Relaxed crystal structures

CoO(OH) (P3m1), relaxed in r2SCAN+rVV10:
{"group": "P3m1", "cell": {"a": 2.834, "c": 4.37}, "sites": [["Co", "1a", 0, 0, 0], ["O", "1b", "1/3", "2/3", 0.2243], ["O", "1c", "2/3", "1/3", 0.7836], ["H", "1b", "1/3", "2/3", 0.4478]]}

CoO(OH)·H2O (P1), relaxed in r2SCAN+rVV10:
{"group": "P1", "cell": {"a": 2.837, "b": 2.881, "c": 6.962, "alpha": 90.65, "beta": 78.71, "gamma": 119.81}, "sites": [["Co", "1a", 0, 0, 0], ["O", "1a", 0.242, 0.6248, 0.144], ["O", "1a", 0.7533, 0.3736, 0.864], ["O", "1a", 0.2346, 0.8084, 0.5056], ["H", "1a", 0.1914, 0.6347, 0.2912], ["H", "1a", 0.0317, 0.6047, 0.6397], ["H", "1a", 0.6241, 0.9461, 0.5056]]}

Co2O2(OH)2·H2O (P1), relaxed in r2SCAN+rVV10:
{"group": "P1", "cell": {"a": 2.839, "b": 2.861, "c": 11.253, "alpha": 82.86, "beta": 90.56, "gamma": 119.91}, "sites": [["Co", "1a", 0, 0, 0], ["Co", "1a", 0.4413, 0.9145, 0.6033], ["O", "1a", 0.3078, 0.6108, 0.0876], ["O", "1a", 0.4565, 0.7586, 0.3044], ["O", "1a", 0.1319, 0.3008, 0.5196], ["O", "1a", 0.7498, 0.5253, 0.6908], ["O", "1a", 0.6913, 0.3878, 0.9167], ["H", "1a", 0.3254, 0.6094, 0.1784], ["H", "1a", 0.3074, 0.5434, 0.3876], ["H", "1a", 0.8459, 0.8985, 0.3061], ["H", "1a", 0.7261, 0.4694, 0.783]]}

Co(OH)Cl (P63mc), relaxed in r2SCAN+rVV10:
{"group": "P6_3mc", "cell": {"a": 3.336, "c": 10.182}, "sites": [["Co", "2b", "1/3", "2/3", 0], ["O", "2b", "1/3", "2/3", 0.5772], ["H", "2b", "1/3", "2/3", 0.6725], ["Cl", "2a", 0, 0, 0.3461]]}
